Relaxed structures: P4/nmm ThOTe(001) on P-42m AgIn5Se8(001)

4 cells of ThOTe(001) on 2 of AgIn5Se8(001), with [110] along [010]; the film is strained by −0.6% and −0.6% in the plane and +1.6% along its normal. The learned potential PET-MAD placed the film on the substrate, for up to three pairs of terminations. DFT then relaxed up to 6 Å on each side of the interface, with the rest of the substrate held and the rest of the film rigid, and the same atoms of each slab alone.

The interface (4 Ag, 20 In, 24 O, 32 Se, 24 Te and 24 Th atoms), relaxed in r2SCAN+rVV10:
128
Lattice="0 5.8092 0 -11.6184 0 0 0 0 60.48" pbc="T T F"
Ag -0.003 0.003 7.883
Se -7.252 1.457 8.021
Se -4.375 4.37 8.015
Se -1.731 1.735 8.08
Se -9.887 4.085 8.079
In -5.807 2.91 9.522
In -8.605 0.021 9.578
In -11.617 2.909 9.624
In -3.013 5.795 9.575
Se -10.284 1.287 11.254
Se -4.516 1.35 11.275
Se -7.105 4.465 11.277
Se -1.339 4.527 11.253
In -8.714 2.905 12.587
In -2.905 2.905 12.587
Se -7.115 1.306 13.894
Se -1.306 1.306 13.894
Se -10.313 4.504 13.894
Se -4.504 4.504 13.894
In -8.714 0 15.575
In -2.905 0 15.575
In -5.809 2.905 15.575
In 0 2.905 15.575
Se -10.017 1.601 17.09
Se -4.208 1.601 17.09
Se -7.41 4.208 17.09
Se -1.601 4.208 17.09
Ag -5.809 0 18.453
Ag 0 0 18.453
Se -7.41 1.601 19.817
Se -1.601 1.601 19.817
Se -10.017 4.208 19.817
Se -4.208 4.208 19.817
In -8.714 0 21.332
In -2.905 0 21.332
In -5.809 2.905 21.332
In 0 2.905 21.332
Se -10.313 1.306 23.013
Se -4.504 1.306 23.013
Se -7.115 4.504 23.013
Se -1.306 4.504 23.013
In -8.714 2.905 24.32
In -2.905 2.905 24.32
Se -7.142 1.264 25.617
Se -1.282 1.349 25.627
Se -10.337 4.459 25.628
Se -4.477 4.545 25.617
In -5.809 2.904 27.212
In -8.8 0.023 27.3
In -2.818 5.785 27.3
In -0.001 2.904 27.393
Se -4.098 1.721 28.723
Se -7.518 4.089 28.723
Se -10.187 1.422 28.88
Se -1.429 4.389 28.881
Ag -5.808 0 29.51
Te -7.275 1.478 31.506
Te -1.461 1.45 31.481
Te -4.341 4.331 31.506
Te -10.154 4.359 31.481
Th -10.181 1.451 33.026
Th -1.435 4.358 33.026
Th -4.348 1.445 33.068
Th -7.267 4.365 33.069
O -11.617 0 34.325
O -8.71 0.004 34.331
O -5.807 0 34.334
O -11.617 2.905 34.325
O -8.708 2.902 34.325
O -5.807 2.905 34.335
O -2.907 2.907 34.325
O -2.905 5.805 34.331
Th -7.265 1.455 35.62
Th -1.448 1.452 35.604
Th -10.167 4.356 35.604
Th -4.35 4.354 35.62
Te -10.165 1.452 37.111
Te -4.355 1.452 37.111
Te -7.26 4.357 37.111
Te -1.451 4.357 37.111
Te -7.259 1.452 39.3
Te -1.45 1.452 39.3
Te -10.164 4.357 39.3
Te -4.354 4.357 39.3
Th -10.163 1.451 40.81
Th -4.354 1.451 40.81
Th -7.258 4.356 40.81
Th -1.449 4.356 40.81
O -11.615 0.002 42.1
O -8.712 0.001 42.1
O -5.806 0.002 42.1
O -2.903 0.001 42.1
O -11.617 2.905 42.1
O -8.711 2.906 42.1
O -5.807 2.905 42.1
O -2.901 2.906 42.1
Th -7.259 1.453 43.389
Th -1.45 1.453 43.389
Th -10.163 4.358 43.389
Th -4.354 4.358 43.389
Te -10.165 1.452 44.901
Te -4.355 1.452 44.901
Te -7.26 4.357 44.901
Te -1.451 4.357 44.901
Te -7.259 1.452 47.089
Te -1.45 1.452 47.089
Te -10.164 4.357 47.089
Te -4.354 4.357 47.089
Th -10.165 1.452 48.576
Th -4.356 1.452 48.576
Th -7.261 4.357 48.576
Th -1.452 4.357 48.576
O -11.613 0.001 49.853
O -8.71 0 49.855
O -5.803 0.001 49.853
O -2.9 0 49.855
O -11.614 2.904 49.855
O -8.708 2.906 49.853
O -5.805 2.904 49.855
O -2.899 2.906 49.853
Th -7.26 1.45 51.108
Th -1.451 1.45 51.108
Th -10.164 4.354 51.108
Th -4.355 4.354 51.108
Te -10.163 1.45 52.668
Te -4.354 1.45 52.668
Te -7.259 4.355 52.668
Te -1.449 4.355 52.668

The strained slab of P4/nmm ThOTe(001) alone (24 O, 24 Te and 24 Th atoms), relaxed in r2SCAN+rVV10:
72
Lattice="0 5.8092 0 -11.6184 0 0 0 0 34.56" pbc="T T F"
Te -7.258 1.452 6.64
Te -1.449 1.452 6.64
Te -10.163 4.356 6.64
Te -4.354 4.356 6.64
Th -10.163 1.452 8.236
Th -4.354 1.452 8.236
Th -7.258 4.356 8.236
Th -1.45 4.356 8.236
O -11.615 2.903 9.511
O -8.711 2.904 9.511
O -5.806 2.904 9.51
O -2.901 2.904 9.51
O -11.615 5.808 9.511
O -8.71 5.808 9.511
O -5.806 5.808 9.511
O -2.901 5.808 9.511
Th -7.258 1.451 10.796
Th -1.449 1.451 10.796
Th -10.163 4.355 10.796
Th -4.354 4.355 10.796
Te -10.163 1.451 12.293
Te -4.354 1.451 12.293
Te -7.258 4.355 12.293
Te -1.449 4.355 12.293
Te -7.257 1.451 14.482
Te -1.448 1.451 14.482
Te -10.162 4.356 14.482
Te -4.353 4.356 14.482
Th -10.161 1.45 15.993
Th -4.352 1.45 15.993
Th -7.257 4.355 15.993
Th -1.447 4.355 15.993
O -11.614 0 17.282
O -8.71 0 17.282
O -5.804 0 17.282
O -2.901 0 17.282
O -11.615 2.904 17.282
O -8.709 2.905 17.282
O -5.806 2.904 17.282
O -2.9 2.905 17.282
Th -7.257 1.452 18.572
Th -1.448 1.452 18.572
Th -10.162 4.356 18.572
Th -4.353 4.356 18.572
Te -10.163 1.451 20.083
Te -4.354 1.451 20.083
Te -7.258 4.355 20.083
Te -1.449 4.355 20.083
Te -7.257 1.451 22.272
Te -1.448 1.451 22.272
Te -10.162 4.356 22.272
Te -4.353 4.356 22.272
Th -10.164 1.451 23.758
Th -4.355 1.451 23.758
Th -7.259 4.355 23.758
Th -1.45 4.355 23.758
O -11.611 0 25.036
O -5.802 0 25.036
O -11.612 2.903 25.038
O -8.706 2.904 25.036
O -5.803 2.903 25.038
O -2.897 2.904 25.036
O -8.708 5.807 25.038
O -2.899 5.807 25.038
Th -7.258 1.448 26.29
Th -1.449 1.448 26.29
Th -10.163 4.353 26.29
Th -4.354 4.353 26.29
Te -10.162 1.449 27.85
Te -4.352 1.449 27.85
Te -7.257 4.354 27.85
Te -1.448 4.354 27.85
